Relaxed point defects in Ti2GeSi3 (Pmmn)

Each is one defect in a periodic cell, named by the atoms that it adds and removes. Nearby atoms may have rearranged, and its site needn't be the most stable one. Unless it was free, the lattice is the bulk crystal's, which may come from another functional.

Cu in place of one Ti atom (CuGe16Si48Ti31), relaxed in r2SCAN:
96
Lattice="7.1059 -7.164 0 0 -14.3279 0 0 -28.6558 -13.816" pbc="T T T"
Si 6.212 -45.662 -13.804
Si 4.447 -43.885 -13.805
Si 6.214 -42.088 -13.812
Si 4.447 -40.292 -13.805
Si 2.67 -38.498 -13.804
Si 6.212 -38.515 -13.804
Si 0.888 -36.714 -13.813
Si 4.435 -36.721 -13.805
Si 2.668 -34.924 -13.812
Si 0.888 -33.135 -13.813
Si 4.435 -33.128 -13.805
Si 2.67 -31.351 -13.804
Cu 0.888 -27.76 -12.381
Ti 4.421 -42.088 -11.814
Ti 0.888 -38.496 -11.811
Ti 4.441 -38.506 -11.788
Ti 0.888 -34.924 -11.815
Ti 4.461 -34.924 -11.814
Ti 0.888 -31.353 -11.811
Ti 4.441 -31.342 -11.788
Ge 6.29 -36.668 -11.163
Ge 6.29 -33.18 -11.163
Ge 2.593 -29.504 -11.163
Ge 2.593 -26.016 -11.163
Ge 6.206 -40.304 -11.142
Ge 2.677 -36.709 -11.142
Ge 2.677 -33.14 -11.142
Ge 6.206 -29.545 -11.142
Si 6.206 -38.494 -9.495
Si 2.667 -34.924 -9.453
Si 6.238 -34.924 -9.462
Si 6.206 -31.354 -9.495
Si 2.676 -31.33 -9.495
Si 2.644 -27.76 -9.462
Si 6.215 -27.76 -9.453
Si 2.676 -24.19 -9.495
Ti 4.434 -36.708 -8.867
Ti 0.888 -33.13 -8.88
Ti 4.434 -33.141 -8.867
Ti 0.888 -29.577 -8.856
Ti 4.448 -29.544 -8.867
Ti 4.448 -25.977 -8.867
Ti 0.888 -25.944 -8.856
Ti 0.888 -22.391 -8.88
Si 6.211 -33.137 -6.891
Si 4.441 -31.342 -6.9
Si 6.218 -29.557 -6.898
Si 2.671 -29.547 -6.891
Si 0.888 -27.76 -6.894
Si 4.445 -27.76 -6.892
Si 2.671 -25.973 -6.891
Si 6.218 -25.964 -6.898
Si 0.888 -24.189 -6.9
Si 4.441 -24.178 -6.9
Si 2.664 -22.393 -6.898
Si 6.211 -22.384 -6.891
Si 0.888 -20.596 -6.897
Si 4.438 -20.596 -6.892
Si 2.664 -18.8 -6.898
Si 0.888 -17.004 -6.9
Ti 6.221 -27.76 -4.913
Ti 2.665 -24.178 -4.91
Ti 6.217 -24.178 -4.91
Ti 2.662 -20.596 -4.913
Ti 6.216 -20.596 -4.906
Ti 2.665 -17.014 -4.91
Ti 6.217 -17.014 -4.91
Ti 2.666 -13.432 -4.906
Si 4.444 -25.969 -4.341
Si 0.888 -22.386 -4.34
Si 4.438 -22.388 -4.341
Si 0.888 -18.806 -4.34
Si 4.438 -18.805 -4.341
Si 0.888 -15.226 -4.346
Si 4.444 -15.224 -4.341
Si 0.888 -11.639 -4.346
Ge 4.441 -24.178 -2.652
Ge 0.888 -20.596 -2.653
Ge 4.436 -20.596 -2.654
Ge 0.888 -17.017 -2.658
Ge 4.441 -17.014 -2.652
Ge 0.888 -13.432 -2.664
Ge 4.446 -13.432 -2.654
Ge 0.888 -9.847 -2.658
Ti 6.216 -22.392 -1.993
Ti 2.665 -18.804 -1.992
Ti 6.216 -18.801 -1.993
Ti 2.667 -15.228 -1.993
Ti 6.218 -15.225 -1.992
Ti 2.667 -11.637 -1.993
Ti 6.218 -11.64 -1.992
Ti 2.665 -8.061 -1.992
Si 6.156 -20.596 -0.067
Si 2.727 -13.432 -0.067
Si 0.888 -15.283 -0.047
Si 0.888 -11.581 -0.047

Cu in place of one Ge atom (CuGe15Si48Ti32), relaxed in r2SCAN:
96
Lattice="7.1059 -7.164 0 0 -14.3279 0 0 -28.6558 -13.816" pbc="T T T"
Ti 4.438 -42.088 -11.827
Ti 0.888 -38.501 -11.824
Ti 4.441 -38.506 -11.822
Ti 0.888 -34.924 -11.821
Ti 4.444 -34.924 -11.827
Ti 0.888 -31.348 -11.824
Ti 4.441 -31.342 -11.822
Ti 0.888 -27.76 -11.843
Ge 6.215 -40.299 -11.162
Ge 2.667 -36.714 -11.162
Ge 6.223 -36.713 -11.171
Ge 2.667 -33.135 -11.162
Ge 6.223 -33.135 -11.171
Ge 2.66 -29.549 -11.171
Ge 6.215 -29.55 -11.162
Ge 2.66 -25.971 -11.171
Si 6.219 -38.504 -9.48
Si 2.668 -34.924 -9.477
Si 6.219 -34.924 -9.477
Si 2.664 -31.34 -9.48
Si 6.219 -31.344 -9.48
Si 2.663 -27.76 -9.477
Si 6.215 -27.76 -9.477
Si 2.664 -24.18 -9.48
Ti 4.442 -36.718 -8.892
Ti 0.888 -33.133 -8.891
Ti 4.442 -33.131 -8.892
Ti 0.888 -29.55 -8.896
Ti 4.44 -29.554 -8.892
Ti 0.888 -25.97 -8.896
Ti 4.44 -25.967 -8.892
Ti 0.888 -22.388 -8.891
Si 6.222 -33.138 -6.892
Si 4.441 -31.342 -6.902
Si 6.218 -29.555 -6.903
Si 2.661 -29.547 -6.892
Si 0.888 -27.76 -6.884
Si 4.441 -27.76 -6.905
Si 2.661 -25.974 -6.892
Si 6.218 -25.965 -6.903
Si 0.888 -24.187 -6.9
Si 4.441 -24.178 -6.902
Si 2.664 -22.391 -6.903
Si 6.222 -22.383 -6.892
Si 0.888 -20.596 -6.909
Si 4.442 -20.596 -6.905
Si 2.664 -18.802 -6.903
Si 0.888 -17.005 -6.9
Ti 6.218 -27.76 -4.925
Ti 2.653 -24.187 -4.917
Ti 6.23 -24.17 -4.917
Ti 2.665 -20.596 -4.925
Ti 6.198 -20.596 -4.925
Ti 2.653 -17.006 -4.917
Ti 6.23 -17.023 -4.917
Ti 2.684 -13.432 -4.925
Si 0.888 -22.386 -4.358
Si 0.888 -18.806 -4.358
Si 4.443 -25.958 -4.343
Si 4.439 -22.398 -4.343
Si 4.439 -18.795 -4.343
Si 4.443 -15.234 -4.343
Si 0.888 -15.135 -4.13
Si 0.888 -11.729 -4.13
Ge 0.888 -20.596 -2.676
Ge 4.479 -20.596 -2.67
Ge 0.888 -17.044 -2.658
Ge 4.404 -13.432 -2.67
Ge 0.888 -9.821 -2.658
Ge 4.441 -24.178 -2.643
Ge 4.441 -17.014 -2.643
Cu 0.888 -13.432 -2.59
Ti 6.2 -22.426 -2.014
Ti 2.67 -18.819 -2.002
Ti 6.2 -18.767 -2.014
Ti 2.682 -15.262 -2.014
Ti 6.212 -15.21 -2.002
Ti 6.212 -11.655 -2.002
Ti 2.682 -11.603 -2.014
Ti 2.67 -8.046 -2.002
Si 6.245 -20.596 -0.071
Si 0.888 -15.215 -0.05
Si 2.638 -13.432 -0.071
Si 0.888 -11.649 -0.05
Si 4.448 -18.807 -0.011
Si 2.665 -17.017 -0.01
Si 6.218 -17.012 -0.01
Si 4.434 -15.222 -0.011
Si 6.214 -13.432 -0.005
Si 4.434 -11.643 -0.011
Si 6.218 -9.853 -0.01
Si 2.665 -9.848 -0.01
Si 0.888 -8.056 -0.005
Si 4.448 -8.058 -0.011
Si 2.668 -6.268 -0.005
Si 0.888 -4.481 -0.005

Cu in place of one Si atom (CuGe16Si47Ti32), relaxed in r2SCAN:
96
Lattice="7.1059 -7.164 0 0 -14.3279 0 0 -28.6558 -13.816" pbc="T T T"
Si 2.663 -45.661 -13.814
Si 6.219 -45.679 -13.814
Si 4.442 -43.88 -13.814
Si 0.888 -40.304 -13.811
Si 4.442 -40.297 -13.814
Si 2.663 -38.515 -13.814
Si 6.219 -38.497 -13.814
Si 0.888 -36.724 -13.812
Si 4.44 -36.716 -13.814
Si 0.888 -33.125 -13.812
Si 4.44 -33.133 -13.814
Si 0.888 -29.545 -13.811
Ti 4.452 -42.088 -11.827
Ti 0.888 -38.513 -11.81
Ti 4.441 -38.506 -11.811
Ti 0.888 -34.924 -11.819
Ti 4.43 -34.924 -11.827
Ti 0.888 -31.335 -11.81
Ti 4.441 -31.342 -11.811
Ti 0.888 -27.76 -11.813
Ge 6.218 -40.295 -11.168
Ge 2.664 -36.717 -11.168
Ge 2.664 -33.131 -11.168
Ge 6.218 -29.553 -11.168
Ge 6.214 -36.689 -11.119
Ge 6.214 -33.16 -11.119
Ge 2.668 -29.525 -11.119
Ge 2.668 -25.996 -11.119
Si 6.207 -38.517 -9.48
Si 2.669 -34.924 -9.483
Si 2.676 -31.353 -9.48
Si 6.207 -31.331 -9.48
Si 6.213 -27.76 -9.483
Si 2.676 -24.167 -9.48
Si 6.274 -34.924 -9.327
Si 2.608 -27.76 -9.327
Ti 4.44 -36.71 -8.894
Ti 0.888 -33.137 -8.898
Ti 4.44 -33.138 -8.894
Ti 0.888 -29.619 -8.94
Ti 4.443 -29.546 -8.894
Ti 4.443 -25.975 -8.894
Ti 0.888 -25.901 -8.94
Ti 0.888 -22.384 -8.898
Si 6.262 -33.178 -6.908
Si 4.441 -31.342 -6.912
Si 6.215 -29.553 -6.91
Si 2.62 -29.507 -6.908
Cu 0.888 -27.76 -6.923
Si 4.437 -27.76 -6.9
Si 2.62 -26.014 -6.908
Si 6.215 -25.968 -6.91
Si 0.888 -24.179 -6.916
Si 4.441 -24.178 -6.912
Si 2.667 -22.389 -6.91
Si 6.262 -22.343 -6.908
Si 0.888 -20.596 -6.912
Si 4.446 -20.596 -6.9
Si 2.667 -18.804 -6.91
Si 0.888 -17.014 -6.916
Ti 6.223 -27.76 -4.921
Ti 2.664 -24.175 -4.926
Ti 6.218 -24.181 -4.926
Ti 2.659 -20.596 -4.921
Ti 6.162 -20.596 -4.881
Ti 2.664 -17.017 -4.926
Ti 6.218 -17.011 -4.926
Ti 2.721 -13.432 -4.881
Si 0.888 -15.194 -4.472
Si 0.888 -11.671 -4.472
Si 4.45 -25.963 -4.339
Si 0.888 -22.389 -4.336
Si 4.432 -22.393 -4.339
Si 0.888 -18.804 -4.336
Si 4.432 -18.799 -4.339
Si 4.45 -15.229 -4.339
Ge 4.441 -24.178 -2.651
Ge 0.888 -20.596 -2.656
Ge 4.431 -20.596 -2.659
Ge 0.888 -16.983 -2.697
Ge 4.441 -17.014 -2.651
Ge 0.888 -13.432 -2.718
Ge 4.451 -13.432 -2.659
Ge 0.888 -9.882 -2.697
Ti 6.216 -22.384 -1.996
Ti 2.655 -18.798 -1.995
Ti 6.216 -18.808 -1.996
Ti 2.667 -15.22 -1.996
Ti 6.227 -15.231 -1.995
Ti 2.667 -11.644 -1.996
Ti 6.227 -11.634 -1.995
Ti 2.655 -8.067 -1.995
Si 2.666 -13.432 -0.001
Si 6.221 -13.432 -0.002
Si 2.661 -6.268 -0.002
Si 6.216 -6.268 -0.001

Ru in place of one Ti atom (Ge16RuSi48Ti31), relaxed in r2SCAN:
96
Lattice="7.1059 -7.164 0 0 -14.3279 0 0 -28.6558 -13.816" pbc="T T T"
Si 4.441 -43.879 -13.814
Si 4.441 -36.715 -13.814
Ti 4.44 -42.088 -11.827
Ti 0.888 -38.494 -11.845
Ti 4.44 -38.507 -11.827
Ti 0.888 -34.928 -11.821
Ti 4.443 -34.924 -11.827
Ti 0.888 -31.339 -11.821
Ti 4.443 -31.343 -11.827
Ti 0.888 -27.773 -11.845
Ge 6.216 -40.297 -11.174
Ge 2.666 -33.133 -11.174
Ge 6.234 -33.133 -11.166
Ge 2.648 -25.969 -11.166
Ge 2.662 -36.727 -11.143
Ge 6.22 -36.704 -11.143
Ge 6.22 -29.563 -11.143
Ge 2.662 -29.54 -11.143
Si 6.21 -38.511 -9.486
Si 2.672 -34.92 -9.486
Si 2.672 -31.347 -9.486
Si 6.21 -27.756 -9.486
Si 6.288 -34.879 -9.442
Si 6.288 -31.387 -9.442
Si 2.595 -27.715 -9.442
Si 2.595 -24.223 -9.442
Ti 4.441 -36.715 -8.904
Ti 0.888 -33.133 -8.908
Ti 4.426 -33.133 -8.906
Ti 0.888 -29.592 -8.901
Ti 4.441 -29.551 -8.904
Ti 4.456 -25.969 -8.906
Ti 0.888 -22.347 -8.901
Ru 0.888 -25.969 -8.495
Si 6.186 -33.133 -6.863
Si 4.445 -31.346 -6.926
Si 2.662 -29.551 -6.921
Si 6.22 -29.551 -6.921
Si 0.888 -27.798 -6.876
Si 4.437 -27.756 -6.926
Si 2.696 -25.969 -6.863
Si 6.217 -25.969 -6.921
Si 4.437 -24.182 -6.926
Si 0.888 -24.141 -6.876
Si 2.662 -22.387 -6.921
Si 6.22 -22.387 -6.921
Si 0.888 -20.591 -6.919
Si 4.445 -20.592 -6.926
Si 2.665 -18.805 -6.921
Si 0.888 -17.02 -6.919
Ti 6.217 -27.761 -4.934
Ti 2.667 -24.173 -4.932
Ti 6.217 -24.178 -4.934
Ti 2.666 -20.597 -4.934
Ti 6.215 -20.602 -4.932
Ti 2.666 -17.014 -4.934
Ti 6.215 -17.009 -4.932
Ti 2.667 -13.438 -4.932
Si 0.888 -18.805 -4.35
Si 0.888 -11.641 -4.371
Si 4.444 -25.969 -4.342
Si 0.888 -22.382 -4.343
Si 4.441 -22.387 -4.348
Si 4.438 -18.805 -4.342
Si 0.888 -15.229 -4.343
Si 4.441 -15.223 -4.348
Ge 4.444 -24.176 -2.659
Ge 0.888 -20.595 -2.661
Ge 4.438 -20.598 -2.659
Ge 0.888 -17.016 -2.661
Ge 4.438 -17.012 -2.659
Ge 0.888 -13.429 -2.67
Ge 4.444 -13.434 -2.659
Ge 0.888 -9.854 -2.67
Ti 6.22 -22.387 -2.002
Ti 2.664 -18.805 -2
Ti 6.216 -18.805 -2.013
Ti 2.662 -15.223 -2.002
Ti 6.22 -15.223 -2.002
Ti 2.666 -11.641 -2.013
Ti 6.218 -11.641 -2
Ti 2.662 -8.059 -2.002
Si 6.213 -20.591 -0.01
Si 4.444 -18.805 -0.007
Si 2.665 -17.009 -0.001
Si 6.213 -17.019 -0.01
Si 0.888 -15.216 -0.003
Si 2.669 -13.427 -0.01
Si 6.217 -13.437 -0.001
Si 0.888 -11.641 -0.022
Si 4.439 -11.641 -0.007
Si 2.669 -9.855 -0.01
Si 6.217 -9.845 -0.001
Si 0.888 -8.066 -0.003
Si 2.665 -6.274 -0.001
Si 0.888 -4.477 0

Ru in place of one Ge atom (Ge15RuSi48Ti32), relaxed in r2SCAN:
96
Lattice="7.1059 -7.164 0 0 -14.3279 0 0 -28.6558 -13.816" pbc="T T T"
Ti 0.888 -27.76 -11.853
Ti 4.441 -42.088 -11.833
Ti 0.888 -38.498 -11.82
Ti 4.441 -38.506 -11.833
Ti 0.888 -34.924 -11.826
Ti 4.441 -34.924 -11.833
Ti 0.888 -31.351 -11.82
Ti 4.441 -31.342 -11.833
Ge 6.214 -40.299 -11.166
Ge 2.668 -36.713 -11.166
Ge 6.224 -36.714 -11.165
Ge 2.668 -33.135 -11.166
Ge 6.224 -33.135 -11.165
Ge 2.659 -29.55 -11.165
Ge 6.214 -29.55 -11.166
Ge 2.659 -25.971 -11.165
Si 6.218 -38.505 -9.479
Si 2.668 -34.924 -9.484
Si 6.218 -34.924 -9.473
Si 2.664 -31.341 -9.479
Si 6.218 -31.344 -9.479
Si 2.664 -27.76 -9.473
Si 6.214 -27.76 -9.484
Si 2.664 -24.18 -9.479
Ti 4.443 -36.716 -8.891
Ti 0.888 -33.131 -8.894
Ti 4.443 -33.132 -8.891
Ti 4.44 -29.552 -8.891
Ti 0.888 -29.549 -8.895
Ti 0.888 -25.972 -8.895
Ti 4.44 -25.968 -8.891
Ti 0.888 -22.389 -8.894
Si 6.222 -33.145 -6.89
Si 4.441 -31.342 -6.901
Si 6.221 -29.56 -6.904
Si 2.661 -29.54 -6.89
Si 0.888 -27.76 -6.875
Si 4.45 -27.76 -6.909
Si 2.661 -25.981 -6.89
Si 6.221 -25.96 -6.904
Si 0.888 -24.197 -6.898
Si 4.441 -24.178 -6.901
Si 2.662 -22.396 -6.904
Si 6.222 -22.376 -6.89
Si 0.888 -20.596 -6.919
Si 4.433 -20.596 -6.909
Si 2.662 -18.796 -6.904
Si 0.888 -16.996 -6.898
Ti 6.222 -27.76 -4.933
Ti 2.648 -24.199 -4.918
Ti 6.234 -24.158 -4.918
Ti 2.66 -20.596 -4.933
Ti 6.213 -20.596 -4.91
Ti 2.648 -16.994 -4.918
Ti 6.234 -17.035 -4.918
Ti 2.67 -13.432 -4.91
Si 4.445 -25.961 -4.361
Si 0.888 -22.389 -4.381
Si 4.437 -22.396 -4.361
Si 0.888 -18.803 -4.381
Si 4.437 -18.797 -4.361
Si 4.445 -15.232 -4.361
Si 0.888 -15.06 -4.037
Si 0.888 -11.805 -4.037
Ge 4.441 -24.178 -2.679
Ge 0.888 -20.596 -2.688
Ge 4.451 -20.596 -2.688
Ge 0.888 -17.056 -2.679
Ge 4.441 -17.014 -2.679
Ge 4.431 -13.432 -2.688
Ge 0.888 -9.809 -2.679
Ru 0.888 -13.432 -2.15
Ti 6.159 -22.458 -2.041
Ti 2.665 -18.819 -2.006
Ti 6.159 -18.734 -2.041
Ti 2.724 -15.294 -2.041
Ti 6.217 -15.209 -2.006
Ti 6.217 -11.655 -2.006
Ti 2.724 -11.57 -2.041
Ti 2.665 -8.045 -2.006
Si 6.257 -20.596 -0.088
Si 0.888 -15.21 -0.072
Si 2.626 -13.432 -0.088
Si 0.888 -11.655 -0.072
Si 4.448 -18.812 -0.025
Si 2.661 -17.014 -0.021
Si 6.221 -17.014 -0.021
Si 4.435 -15.217 -0.025
Si 6.214 -13.432 -0.011
Si 4.435 -11.648 -0.025
Si 2.661 -9.85 -0.021
Si 6.221 -9.85 -0.021
Si 0.888 -8.061 -0.011
Si 4.448 -8.053 -0.025
Si 2.668 -6.268 -0.011
Si 0.888 -4.476 -0.011

Ru in place of one Si atom (Ge16RuSi47Ti32), relaxed in r2SCAN:
96
Lattice="7.1059 -7.164 0 0 -14.3279 0 0 -28.6558 -13.816" pbc="T T T"
Si 6.219 -45.691 -13.812
Si 2.663 -45.649 -13.812
Si 0.888 -43.866 -13.811
Si 4.441 -43.882 -13.814
Si 0.888 -40.31 -13.811
Si 4.441 -40.295 -13.814
Si 2.663 -38.527 -13.812
Si 6.219 -38.485 -13.812
Si 4.441 -36.718 -13.814
Si 4.441 -33.131 -13.814
Ti 4.465 -42.088 -11.848
Ti 0.888 -38.522 -11.808
Ti 4.441 -38.506 -11.804
Ti 0.888 -34.924 -11.83
Ti 4.417 -34.924 -11.848
Ti 0.888 -31.326 -11.808
Ti 4.441 -31.342 -11.804
Ti 0.888 -27.76 -11.823
Ge 6.221 -40.298 -11.195
Ge 2.661 -36.715 -11.195
Ge 2.661 -33.134 -11.195
Ge 6.221 -29.551 -11.195
Ge 6.214 -36.635 -11.043
Ge 6.214 -33.214 -11.043
Ge 2.668 -29.471 -11.043
Ge 2.668 -26.05 -11.043
Si 6.183 -38.545 -9.506
Si 2.681 -34.924 -9.504
Si 2.699 -31.381 -9.506
Si 6.183 -31.303 -9.506
Si 6.201 -27.76 -9.504
Si 2.699 -24.139 -9.506
Si 6.35 -34.924 -9.074
Si 2.532 -27.76 -9.074
Ti 4.436 -36.71 -8.895
Ti 0.888 -33.156 -8.906
Ti 4.436 -33.138 -8.895
Ti 0.888 -29.751 -8.949
Ti 4.446 -29.546 -8.895
Ti 4.446 -25.974 -8.895
Ti 0.888 -25.769 -8.949
Ti 0.888 -22.364 -8.906
Ru 0.888 -27.76 -7.188
Si 6.262 -33.165 -6.906
Si 4.441 -31.342 -6.914
Si 2.621 -29.519 -6.906
Si 6.212 -29.541 -6.909
Si 4.437 -27.76 -6.894
Si 2.621 -26.001 -6.906
Si 6.212 -25.98 -6.909
Si 4.441 -24.178 -6.914
Si 0.888 -24.136 -6.909
Si 2.67 -22.377 -6.909
Si 6.262 -22.355 -6.906
Si 0.888 -20.596 -6.906
Si 4.445 -20.596 -6.894
Si 2.67 -18.816 -6.909
Si 0.888 -17.056 -6.909
Ti 6.222 -27.76 -4.909
Ti 2.666 -24.162 -4.92
Ti 6.216 -24.195 -4.92
Ti 2.66 -20.596 -4.909
Ti 6.171 -20.596 -4.899
Ti 2.666 -17.031 -4.92
Ti 6.216 -16.998 -4.92
Ti 2.711 -13.432 -4.899
Si 0.888 -15.197 -4.563
Si 0.888 -11.668 -4.563
Si 4.444 -25.966 -4.333
Si 0.888 -22.384 -4.328
Si 4.438 -22.391 -4.333
Si 0.888 -18.809 -4.328
Si 4.438 -18.802 -4.333
Si 4.444 -15.227 -4.333
Ge 0.888 -13.432 -2.767
Ge 0.888 -16.966 -2.719
Ge 0.888 -9.899 -2.719
Ge 4.441 -24.178 -2.648
Ge 0.888 -20.596 -2.646
Ge 4.425 -20.596 -2.646
Ge 4.441 -17.014 -2.648
Ge 4.457 -13.432 -2.646
Ti 6.216 -22.381 -2.004
Ti 2.653 -18.793 -1.998
Ti 6.216 -18.811 -2.004
Ti 2.667 -15.217 -2.004
Ti 6.229 -15.236 -1.998
Ti 2.667 -11.647 -2.004
Ti 6.229 -11.629 -1.998
Ti 2.653 -8.072 -1.998
Si 6.217 -20.596 -0.007
Si 2.666 -13.432 -0.007
Si 6.224 -13.432 -0.01
Si 0.888 -8.079 0
Si 2.658 -6.268 -0.01
Si 0.888 -4.458 0

In in place of one Ti atom (Ge16InSi48Ti31), relaxed in r2SCAN:
96
Lattice="7.1059 -7.164 0 0 -14.3279 0 0 -28.6558 -13.816" pbc="T T T"
In 0.888 -27.76 -11.891
Ti 4.448 -42.088 -11.845
Ti 0.888 -38.52 -11.836
Ti 4.441 -38.506 -11.829
Ti 0.888 -34.924 -11.834
Ti 4.434 -34.924 -11.845
Ti 0.888 -31.329 -11.836
Ti 4.441 -31.342 -11.829
Ge 6.222 -40.29 -11.153
Ge 2.66 -36.723 -11.153
Ge 2.66 -33.126 -11.153
Ge 6.222 -29.559 -11.153
Ge 6.154 -36.748 -11.081
Ge 6.154 -33.1 -11.081
Ge 2.728 -29.584 -11.081
Ge 2.728 -25.936 -11.081
Si 2.665 -34.924 -9.486
Si 6.217 -27.76 -9.486
Si 6.214 -38.523 -9.432
Si 6.199 -34.924 -9.397
Si 2.668 -31.359 -9.432
Si 6.214 -31.326 -9.432
Si 2.683 -27.76 -9.397
Si 2.668 -24.162 -9.432
Ti 4.432 -36.715 -8.861
Ti 0.888 -33.141 -8.877
Ti 4.432 -33.134 -8.861
Ti 0.888 -29.564 -8.86
Ti 4.451 -29.551 -8.861
Ti 0.888 -25.957 -8.86
Ti 4.451 -25.97 -8.861
Ti 0.888 -22.38 -8.877
Si 6.213 -33.134 -6.889
Si 4.441 -31.342 -6.889
Si 2.67 -29.551 -6.889
Si 6.221 -29.553 -6.893
Si 0.888 -27.76 -6.897
Si 4.448 -27.76 -6.894
Si 2.67 -25.97 -6.889
Si 6.221 -25.967 -6.893
Si 0.888 -24.189 -6.902
Si 4.441 -24.178 -6.889
Si 2.661 -22.389 -6.893
Si 6.213 -22.387 -6.889
Si 0.888 -20.596 -6.899
Si 4.434 -20.596 -6.894
Si 2.661 -18.804 -6.893
Si 0.888 -17.004 -6.902
Ti 6.22 -27.76 -4.919
Ti 2.666 -24.179 -4.918
Ti 6.217 -24.178 -4.918
Ti 2.662 -20.596 -4.919
Ti 6.215 -20.596 -4.921
Ti 2.666 -17.014 -4.918
Ti 6.217 -17.015 -4.918
Ti 2.668 -13.432 -4.921
Si 0.888 -22.386 -4.353
Si 0.888 -18.806 -4.353
Si 0.888 -15.228 -4.367
Si 0.888 -11.637 -4.367
Si 4.444 -25.968 -4.346
Si 4.438 -22.388 -4.346
Si 4.438 -18.804 -4.346
Si 4.444 -15.224 -4.346
Ge 4.441 -24.178 -2.66
Ge 0.888 -20.596 -2.668
Ge 4.432 -20.596 -2.663
Ge 0.888 -17.016 -2.672
Ge 4.441 -17.014 -2.66
Ge 0.888 -13.432 -2.698
Ge 4.45 -13.432 -2.663
Ge 0.888 -9.849 -2.672
Ti 6.215 -22.39 -2.017
Ti 2.661 -18.805 -2.013
Ti 6.215 -18.803 -2.017
Ti 2.667 -15.226 -2.017
Ti 6.221 -15.224 -2.013
Ti 2.667 -11.639 -2.017
Ti 6.221 -11.641 -2.013
Ti 2.661 -8.06 -2.013
Si 6.134 -20.596 -0.11
Si 0.888 -15.295 -0.095
Si 2.748 -13.432 -0.11
Si 0.888 -11.57 -0.095
Si 4.426 -18.798 -0.017
Si 2.672 -17.021 -0.012
Si 6.21 -17.008 -0.012
Si 4.456 -15.231 -0.017
Si 6.222 -13.432 -0.02
Si 4.456 -11.634 -0.017
Si 6.21 -9.857 -0.012
Si 2.672 -9.844 -0.012
Si 0.888 -8.064 -0.017
Si 4.426 -8.067 -0.017
Si 2.66 -6.268 -0.02
Si 0.888 -4.472 -0.017

In in place of one Ge atom (Ge15InSi48Ti32), relaxed in r2SCAN:
96
Lattice="7.1059 -7.164 0 0 -14.3279 0 0 -28.6558 -13.816" pbc="T T T"
Si 6.215 -45.661 -13.804
Si 4.445 -43.884 -13.806
Si 6.216 -42.088 -13.811
Si 4.445 -40.292 -13.806
Si 2.667 -38.497 -13.804
Si 6.215 -38.516 -13.804
Si 0.888 -36.713 -13.812
Si 4.438 -36.721 -13.806
Si 2.666 -34.924 -13.811
Si 0.888 -33.136 -13.812
Si 4.438 -33.128 -13.806
Si 2.667 -31.352 -13.804
Ti 4.441 -42.088 -11.814
Ti 0.888 -38.499 -11.811
Ti 4.441 -38.506 -11.805
Ti 0.888 -34.924 -11.818
Ti 4.441 -34.924 -11.814
Ti 0.888 -31.349 -11.811
Ti 4.441 -31.342 -11.805
Ti 0.888 -27.76 -11.835
Ge 6.217 -40.3 -11.157
Ge 2.665 -36.712 -11.157
Ge 6.22 -36.715 -11.164
Ge 2.665 -33.136 -11.157
Ge 6.22 -33.134 -11.164
Ge 2.662 -29.551 -11.164
Ge 6.217 -29.548 -11.157
Ge 2.662 -25.97 -11.164
Si 6.218 -38.507 -9.476
Si 2.667 -34.924 -9.471
Si 6.219 -34.924 -9.477
Si 2.664 -31.343 -9.476
Si 6.218 -31.342 -9.476
Si 2.663 -27.76 -9.477
Si 6.216 -27.76 -9.471
Si 2.664 -24.178 -9.476
Ti 4.443 -36.716 -8.895
Ti 0.888 -33.136 -8.894
Ti 4.443 -33.132 -8.895
Ti 0.888 -29.554 -8.897
Ti 4.44 -29.552 -8.895
Ti 0.888 -25.967 -8.897
Ti 4.44 -25.968 -8.895
Ti 0.888 -22.385 -8.894
Si 6.22 -33.13 -6.913
Si 4.441 -31.342 -6.916
Si 2.662 -29.555 -6.913
Si 6.215 -29.548 -6.912
Si 0.888 -27.76 -6.922
Si 4.436 -27.76 -6.912
Si 2.662 -25.966 -6.913
Si 6.215 -25.973 -6.912
Si 0.888 -24.174 -6.917
Si 4.441 -24.178 -6.916
Si 2.667 -22.384 -6.912
Si 6.22 -22.391 -6.913
Si 0.888 -20.596 -6.912
Si 4.447 -20.596 -6.912
Si 2.667 -18.809 -6.912
Si 0.888 -17.019 -6.917
Ti 6.216 -27.76 -4.929
Ti 2.665 -24.166 -4.935
Ti 6.217 -24.191 -4.935
Ti 2.666 -20.596 -4.929
Ti 6.212 -20.596 -4.949
Ti 2.665 -17.027 -4.935
Ti 6.217 -17.002 -4.935
Ti 2.671 -13.432 -4.949
Si 0.888 -15.25 -4.366
Si 0.888 -11.615 -4.366
Si 4.436 -25.969 -4.344
Si 0.888 -22.379 -4.34
Si 4.446 -22.387 -4.344
Si 0.888 -18.814 -4.34
Si 4.446 -18.805 -4.344
Si 4.436 -15.223 -4.344
Ge 4.441 -24.178 -2.665
Ge 0.888 -20.596 -2.654
Ge 4.461 -20.596 -2.656
Ge 0.888 -17.024 -2.666
Ge 4.441 -17.014 -2.665
Ge 4.422 -13.432 -2.656
Ge 0.888 -9.841 -2.666
In 0.888 -13.432 -2.54
Ti 6.162 -22.463 -1.978
Ti 2.666 -18.811 -1.993
Ti 6.162 -18.73 -1.978
Ti 2.72 -15.299 -1.978
Ti 6.216 -15.217 -1.993
Ti 2.72 -11.566 -1.978
Ti 6.216 -11.647 -1.993
Ti 2.666 -8.053 -1.993
Si 6.211 -20.596 -0.011
Si 2.672 -13.432 -0.011
Si 0.888 -11.625 -0.004
Si 0.888 -0.912 -0.004
